Relaxed surfaces of TiTa3Si2 (Cmmm)

Miller indices refer to the conventional cell with roughly a = 8.7 Å, b = 8.7 Å, c = 5.0 Å. A slab's termination, or an adsorbate's site, needn't be the most stable one. Unless it was free, the lattice is the bulk crystal's, which may come from another functional.

A (111) slab (12 Si, 18 Ta and 6 Ti atoms), relaxed in r2SCAN:
36
Lattice="6.1571 0 0 0.0408 7.9422 0 0 0 25.3222" pbc="T T F"
Ti 1.012 4.093 7.613
Si 3.118 5.556 7.641
Ta 4.172 0.068 7.695
Si 0.058 1.622 7.66
Ta 4.101 3.15 8.24
Ta 1.024 7.129 8.264
Ta 2.139 1.617 9.344
Ta 5.198 5.614 9.364
Si 0.023 3.154 9.745
Si 3.107 7.133 9.788
Ti 5.185 0.754 10.075
Ta 2.089 4.764 10.072
Ta 4.088 3.19 11.345
Ti 1.011 7.184 11.337
Si 3.078 0.787 11.674
Si 6.166 4.769 11.679
Ta 0.99 2.349 12.035
Ta 4.085 6.32 12.061
Ta 5.167 0.82 13.287
Ta 2.113 4.791 13.262
Si 3.08 2.383 13.648
Si 6.189 6.342 13.643
Ti 5.187 3.927 13.985
Ta 2.11 7.922 13.977
Ti 0.972 2.415 15.248
Ta 4.109 6.347 15.25
Si 3.091 3.978 15.534
Si 6.134 0.015 15.578
Ta 4.018 1.552 15.978
Ta 1 5.497 15.959
Ta 2.056 0.02 17.082
Ta 5.174 3.983 17.059
Ta 1.985 3.101 17.627
Si 6.099 1.547 17.662
Si 3.08 5.555 17.681
Ti 5.185 7.019 17.709

A (311) slab (20 Si, 30 Ta and 10 Ti atoms), relaxed in r2SCAN:
60
Lattice="7.9423 0 0 1.6356 9.9407 0 0 0 25.7508" pbc="T T F"
Si 2.455 3.401 7.365
Si 3.287 8.349 7.378
Ta 5.481 0.339 7.887
Ta 6.268 5.295 7.884
Ti 8.768 7.545 8.099
Ti 2.488 0.941 8.186
Ta 7.947 2.591 8.186
Ta 3.319 5.885 8.209
Si 0.862 4.992 8.388
Si 1.702 9.94 8.416
Ta 4.776 3.068 8.485
Ta 5.607 8.06 8.483
Si 6.381 1.57 9.917
Si 7.239 6.522 9.877
Ta 2.345 3.424 10.06
Ta 3.167 8.401 10.067
Ti 3.958 0.673 10.424
Ta 8.068 8.971 10.439
Ti 7.283 3.986 10.485
Ta 4.821 5.631 10.454
Ta 0.842 1.186 10.806
Ta 1.679 6.152 10.799
Si 4.802 3.069 11.084
Si 5.619 8.052 11.078
Si 3.193 4.602 12.291
Si 4.026 9.568 12.28
Ta 6.341 1.478 12.515
Ta 7.168 6.452 12.494
Ti 0.789 3.7 12.82
Ta 1.621 8.674 12.832
Ta 3.215 2.047 12.919
Ti 4.047 7.021 12.931
Ta 6.437 9.243 13.235
Ta 5.611 4.268 13.257
Si 0.81 1.153 13.471
Si 1.644 6.119 13.46
Si 7.159 2.669 14.673
Si 7.977 7.652 14.667
Ta 3.995 9.535 14.945
Ta 3.157 4.569 14.951
Ti 7.185 0.107 15.327
Ta 4.711 1.75 15.312
Ta 7.958 5.09 15.297
Ti 5.496 6.735 15.265
Ta 1.669 2.32 15.683
Ta 2.492 7.296 15.691
Si 6.398 9.151 15.834
Si 5.54 4.199 15.874
Si 3.135 0.781 17.335
Ta 7.172 2.661 17.268
Ta 8.003 7.653 17.266
Si 3.974 5.729 17.362
Ta 1.518 4.835 17.542
Ta 4.832 8.13 17.564
Ti 2.348 9.78 17.565
Ti 4.011 3.176 17.652
Ta 5.662 0.441 17.864
Ta 6.511 5.426 17.867
Si 1.549 2.372 18.373
Si 2.381 7.32 18.386

A (001) slab (12 Si, 18 Ta and 6 Ti atoms), relaxed in r2SCAN with the first 12 atoms held:
36
Lattice="6.1571 0 0 -0.0408 6.157 0 0 0 28.7079" pbc="T T F"
Ti 0.98 0.986 12.467
Ta 4.049 2.094 12.467
Ta 2.067 4.063 12.467
Ti 5.137 5.171 12.467
Si 3.079 0 13.71
Si -0.02 3.078 13.71
Ta 5.164 0.986 14.976
Ta 2.051 2.064 14.976
Ta 4.066 4.093 14.976
Ta 0.952 5.171 14.976
Si 3.079 0 16.241
Si -0.02 3.078 16.241
Ti 0.973 0.979 7.543
Ti 5.143 5.177 7.543
Ta 4.007 2.136 7.561
Ta 2.109 4.021 7.561
Si 3.079 0 8.632
Si -0.02 3.078 8.632
Ta 5.148 1.003 9.956
Ta 2.043 2.056 9.957
Ta 4.073 4.101 9.957
Ta 0.969 5.154 9.956
Si 3.079 0 11.212
Si -0.02 3.078 11.212
Ti 0.984 0.991 17.505
Ta 4.054 2.089 17.497
Ta 2.062 4.068 17.497
Ti 5.132 5.166 17.505
Si 3.079 0 18.722
Si -0.02 3.078 18.722
Ta 5.152 0.999 19.956
Ta 2.058 2.071 19.961
Ta 4.059 4.086 19.961
Ta 0.965 5.158 19.956
Si 3.079 0 21.153
Si -0.02 3.078 21.153

A (100) slab (12 Si, 18 Ta and 6 Ti atoms), relaxed in r2SCAN with the first 12 atoms held:
36
Lattice="5.017 0 0 0 8.7363 0 0 0 26.5279" pbc="T T F"
Ta 2.509 0 11.829
Ti 0 4.368 11.789
Si 1.243 2.184 12.569
Si 3.774 2.184 12.569
Si 1.243 6.552 12.569
Si 3.774 6.552 12.569
Ti 0 0 13.349
Ta 2.509 4.368 13.309
Ta 2.509 1.399 14.739
Ta 0 2.972 14.739
Ta 0 5.765 14.739
Ta 2.509 7.337 14.739
Ti 0 0 7.638
Ta 2.509 4.368 7.828
Si 1.242 2.162 8.127
Si 3.775 2.162 8.127
Si 1.242 6.575 8.127
Si 3.775 6.575 8.127
Ta 2.509 0 9.058
Ti 0 4.368 9.054
Ta 0 1.392 10.377
Ta 2.509 2.951 10.363
Ta 2.509 5.786 10.363
Ta 0 7.345 10.377
Ti 0 0 16.151
Ta 2.509 4.368 16.187
Si 1.241 2.174 16.886
Si 3.776 2.174 16.886
Si 1.241 6.562 16.886
Si 3.776 6.562 16.886
Ta 2.509 0 17.811
Ti 0 4.368 17.835
Ta 2.509 2.973 18.933
Ta 2.509 5.763 18.933
Ta 0 1.381 18.951
Ta 0 7.355 18.951

A (131) slab (20 Si, 30 Ta and 10 Ti atoms), relaxed in r2SCAN:
60
Lattice="7.9423 0 0 -1.5723 9.9003 0 0 0 25.7951" pbc="T T F"
Si 7.149 4.916 7.389
Si 6.333 9.871 7.371
Ti 4.08 1.886 7.82
Ta 3.336 6.816 7.866
Ta 1.685 4.087 8.131
Ta 7.128 2.465 8.219
Ta 6.328 7.399 8.189
Ta 0.869 9.018 8.159
Si 1.601 1.52 8.406
Si 0.817 6.459 8.41
Ta 4.83 4.582 8.499
Ti 4.025 9.52 8.49
Si 3.193 3.051 9.894
Si 2.417 8.009 9.916
Ti -0.69 4.921 10.083
Ta -1.494 9.899 10.064
Ta 5.62 2.18 10.424
Ta 4.838 7.137 10.425
Ta 3.102 0.527 10.491
Ta 2.318 5.473 10.496
Ti 0.799 2.694 10.807
Ta 0.024 7.611 10.826
Si 4.778 4.591 11.101
Si 3.994 9.531 11.088
Si 7.185 1.159 12.3
Si 6.377 6.094 12.303
Ta 3.202 3.014 12.512
Ti 2.445 7.941 12.516
Ta 1.643 0.254 12.84
Ta 0.842 5.195 12.845
Ta 6.331 3.555 12.955
Ta 5.56 8.514 12.95
Ta 4.772 0.795 13.283
Ti 3.957 5.768 13.279
Si 0.789 2.65 13.495
Si 0.025 7.615 13.492
Si 2.407 4.178 14.707
Si 1.624 9.118 14.694
Ti 7.175 1.115 14.988
Ta 6.378 6.098 14.969
Ta 4.872 3.281 15.304
Ta 4.083 8.236 15.299
Ta 2.354 1.629 15.371
Ta 1.564 6.572 15.37
Ta -0.047 3.81 15.731
Ti -0.85 8.788 15.712
Si 4.781 0.758 15.901
Si 3.985 5.7 15.879
Ti 2.377 4.189 17.305
Ta 1.572 9.127 17.296
Si 6.373 2.289 17.389
Si 5.585 7.25 17.385
Ta 0.846 1.344 17.576
Ta 5.533 4.691 17.636
Ta 0.073 6.31 17.606
Ta 4.717 9.622 17.664
Ta 3.065 6.893 17.929
Ti 3.894 1.923 17.975
Si 0.069 3.838 18.424
Si -0.747 8.793 18.407

A (021) slab (32 Si, 48 Ta and 16 Ti atoms), relaxed in r2SCAN:
96
Lattice="8.6785 0 0 0 13.3043 0 0 0 28.0777" pbc="T T F"
Ti 1.283 0.139 7.689
Ti 7.395 0.139 7.689
Si 2.15 10.942 8.121
Si 6.528 10.942 8.121
Ta 0 2.774 8.199
Si 2.133 4.211 8.178
Si 6.546 4.211 8.178
Ta 4.339 9.63 8.376
Ta 0 5.733 8.63
Ta 4.339 12.44 8.587
Ta 2.844 1.9 9.139
Ta 5.834 1.9 9.139
Ta 1.448 8.634 9.159
Ta 7.23 8.634 9.159
Ta 0 11.31 9.531
Ta 4.339 4.557 9.597
Si 2.248 6.174 9.737
Si 6.431 6.174 9.737
Si 2.161 12.78 9.949
Si 6.517 12.78 9.949
Ta 0 0.983 10.209
Ta 4.339 7.672 10.22
Ti 1.375 3.823 10.736
Ti 7.304 3.823 10.736
Ti 2.947 10.433 10.723
Ti 5.732 10.433 10.723
Ta 0 6.533 11.291
Ta 4.339 13.244 11.35
Si 2.174 1.419 11.603
Si 6.505 1.419 11.603
Si 2.148 8.042 11.581
Si 6.53 8.042 11.581
Ta 0 9.544 11.744
Ta 4.339 2.924 11.761
Ta 2.911 5.672 12.373
Ta 5.768 5.672 12.373
Ta 1.418 12.333 12.418
Ta 7.26 12.333 12.418
Ta 0 1.856 13.03
Ta 4.339 8.499 12.986
Si 2.175 3.295 13.213
Si 6.503 3.295 13.213
Si 2.154 9.938 13.198
Si 6.525 9.938 13.198
Ta 0 4.752 13.435
Ta 4.339 11.401 13.436
Ti 2.959 0.917 14.045
Ti 5.72 0.917 14.045
Ti 1.381 7.566 14.032
Ti 7.298 7.566 14.032
Ta 4.339 3.732 14.643
Ta 0 10.387 14.641
Si 2.164 5.188 14.865
Si 6.514 5.188 14.865
Si 2.185 11.849 14.88
Si 6.493 11.849 14.88
Ta 4.339 6.628 15.048
Ta 0 13.288 15.091
Ta 1.429 2.811 15.704
Ta 7.25 2.811 15.704
Ta 2.921 9.454 15.66
Ta 5.758 9.454 15.66
Ta 0 5.559 16.317
Ta 4.339 12.243 16.334
Si 2.191 0.441 16.497
Si 6.487 0.441 16.497
Si 2.166 7.065 16.475
Si 6.513 7.065 16.475
Ta 0 8.544 16.727
Ta 4.339 1.95 16.787
Ti 2.965 4.66 17.341
Ti 5.714 4.66 17.341
Ti 1.392 11.354 17.355
Ti 7.286 11.354 17.355
Ta 0 0.811 17.858
Ta 4.339 7.5 17.869
Si 2.178 9.007 18.129
Si 6.501 9.007 18.129
Si 2.091 2.31 18.341
Si 6.587 2.31 18.341
Ta 0 3.926 18.481
Ta 4.339 10.478 18.546
Ta 1.495 6.583 18.939
Ta 7.183 6.583 18.939
Ta 2.891 13.153 18.919
Ta 5.787 13.153 18.919
Ta 4.339 2.75 19.448
Ta 0 9.347 19.491
Ta 0 12.158 19.701
Si 2.206 4.272 19.9
Si 6.472 4.272 19.9
Ta 4.339 5.71 19.879
Si 2.189 10.846 19.956
Si 6.489 10.846 19.956
Ti 3.056 8.344 20.389
Ti 5.622 8.344 20.389

A (010) slab (12 Si, 18 Ta and 6 Ti atoms), relaxed in r2SCAN with the first 12 atoms held:
36
Lattice="5.017 0 0 0 8.6785 0 0 0 26.608" pbc="T T F"
Ta 2.509 1.429 11.818
Ti 0 2.949 11.818
Ti 0 5.729 11.818
Ta 2.509 7.249 11.818
Ta 0 0 13.215
Ta 2.509 4.339 13.217
Si 1.243 2.17 14.002
Si 3.774 2.17 14.002
Si 1.243 6.509 14.002
Si 3.774 6.509 14.002
Ta 2.509 0 14.787
Ta 0 4.339 14.79
Ti 0 1.411 7.598
Ta 2.509 2.965 7.607
Ta 2.509 5.713 7.607
Ti 0 7.268 7.598
Ta 2.509 0 8.691
Ta 0 4.339 8.691
Si 1.245 2.171 9.655
Si 3.772 2.171 9.655
Si 1.245 6.507 9.655
Si 3.772 6.507 9.655
Ta 0 0 10.406
Ta 2.509 4.339 10.406
Ti 0 1.395 16.223
Ta 2.509 2.915 16.215
Ta 2.509 5.764 16.215
Ti 0 7.283 16.223
Ta 2.509 0 17.519
Ta 0 4.339 17.534
Si 1.249 2.164 18.465
Si 3.768 2.164 18.465
Si 1.249 6.514 18.465
Si 3.768 6.514 18.465
Ta 2.509 4.339 18.834
Ta 0 0 18.89

A (201) slab (32 Si, 48 Ta and 16 Ti atoms), relaxed in r2SCAN:
96
Lattice="8.7363 0 0 0 13.2665 0 0 0 28.028" pbc="T T F"
Ta 3.096 0.153 7.67
Ta 5.641 0.153 7.67
Si 2.216 10.922 8.091
Si 6.52 10.922 8.091
Ta 4.368 2.754 8.179
Si 2.228 4.195 8.165
Si 6.508 4.195 8.165
Ta 0 9.597 8.412
Ti 4.368 5.672 8.591
Ti 0 12.362 8.56
Ta 1.49 1.894 9.128
Ta 7.246 1.894 9.128
Ta 2.949 8.634 9.169
Ta 5.787 8.634 9.169
Ti 4.368 11.29 9.511
Ti 0 4.581 9.58
Si 2.117 6.167 9.713
Si 6.619 6.167 9.713
Si 2.187 12.751 9.936
Si 6.549 12.751 9.936
Ta 4.368 0.961 10.239
Ta 0 7.616 10.239
Ta 2.981 3.833 10.731
Ta 5.756 3.833 10.731
Ta 1.419 10.428 10.704
Ta 7.317 10.428 10.704
Ta 4.368 6.573 11.244
Ta 0 13.258 11.32
Si 2.187 1.44 11.584
Si 6.549 1.44 11.584
Si 2.2 8.043 11.564
Si 6.536 8.043 11.564
Ti 0 2.913 11.755
Ti 4.368 9.528 11.753
Ta 1.408 5.679 12.339
Ta 7.329 5.679 12.339
Ta 2.976 12.325 12.4
Ta 5.76 12.325 12.4
Ti 4.368 1.885 13.011
Ti 0 8.506 12.961
Si 2.184 3.32 13.197
Si 6.553 3.32 13.197
Si 2.198 9.944 13.179
Si 6.538 9.944 13.179
Ta 4.368 4.77 13.437
Ta 0 11.381 13.438
Ta 1.383 0.962 14.018
Ta 7.353 0.962 14.018
Ta 2.985 7.583 14.01
Ta 5.751 7.583 14.01
Ta 0 3.776 14.591
Ta 4.368 10.431 14.59
Si 2.185 5.225 14.831
Si 6.552 5.225 14.831
Si 2.17 11.867 14.849
Si 6.566 11.867 14.849
Ti 0 6.66 15.017
Ti 4.368 0.039 15.067
Ta 1.392 9.487 15.628
Ta 7.344 9.487 15.628
Ta 2.961 2.867 15.689
Ta 5.776 2.867 15.689
Ti 4.368 5.632 16.273
Ti 0 12.284 16.275
Si 2.181 7.105 16.444
Si 6.556 7.105 16.444
Si 2.168 0.502 16.464
Si 6.568 0.502 16.464
Ta 4.368 8.554 16.708
Ta 0 1.973 16.784
Ta 1.388 4.712 17.297
Ta 7.349 4.712 17.297
Ta 2.949 11.384 17.324
Ta 5.787 11.384 17.324
Ta 4.368 0.929 17.789
Ta 0 7.585 17.789
Si 2.181 9.061 18.092
Si 6.556 9.061 18.092
Si 2.251 2.378 18.315
Si 6.486 2.378 18.315
Ti 4.368 3.965 18.448
Ti 0 10.522 18.517
Ta 2.878 6.651 18.9
Ta 5.858 6.651 18.9
Ta 1.419 13.178 18.859
Ta 7.317 13.178 18.859
Ti 0 2.873 19.437
Ti 4.368 9.449 19.468
Ta 4.368 12.215 19.616
Ta 0 5.792 19.849
Si 2.14 4.35 19.863
Si 6.596 4.35 19.863
Si 2.152 10.89 19.937
Si 6.584 10.89 19.937
Ta 1.272 8.392 20.358
Ta 7.464 8.392 20.358

A (221) slab (16 Si, 24 Ta and 8 Ti atoms), relaxed in r2SCAN:
48
Lattice="6.1571 0 0 0.0408 11.7725 0 0 0 24.5005" pbc="T T F"
Si 3.105 4.283 7.548
Si 6.186 10.165 7.577
Ta 2.151 0.076 7.742
Ta 1.014 5.997 7.723
Ti 1.128 2.686 7.946
Ta 2.009 8.605 7.985
Si 6.056 0.545 8.813
Ta 3.993 2.174 8.828
Si 3.24 6.443 8.819
Ti 5.306 8.041 8.837
Ta 5.259 4.84 9.179
Ta 4.093 10.687 9.199
Ta 2.115 4.317 10.052
Ta 1.016 10.156 10.097
Si 0.015 2.66 10.274
Si 3.132 8.53 10.307
Ta 2.047 1.093 10.42
Ti 1.08 6.994 10.443
Ti 5.2 0.494 11.367
Ta 4.075 6.347 11.368
Si 0.05 4.823 11.617
Si 3.101 10.71 11.625
Ta 4.108 3.224 11.759
Ta 5.197 9.117 11.775
Ta 1.001 2.656 12.726
Ta 2.09 8.549 12.741
Si 3.097 1.062 12.875
Si 6.148 6.949 12.883
Ta 2.123 5.425 13.132
Ti 0.998 11.278 13.134
Ti 5.118 4.779 14.057
Ta 4.151 10.679 14.081
Si 3.066 3.242 14.194
Si 6.183 9.112 14.226
Ta 5.182 1.616 14.404
Ta 4.083 7.455 14.448
Ta 2.105 1.085 15.302
Ta 0.939 6.932 15.322
Ti 0.892 3.732 15.663
Si 2.958 5.33 15.682
Ta 2.205 9.599 15.672
Si 0.142 11.228 15.688
Ta 4.189 3.168 16.515
Ti 5.07 9.087 16.555
Ta 5.184 5.775 16.778
Ta 4.047 11.696 16.759
Si 0.012 1.608 16.923
Si 3.093 7.49 16.953
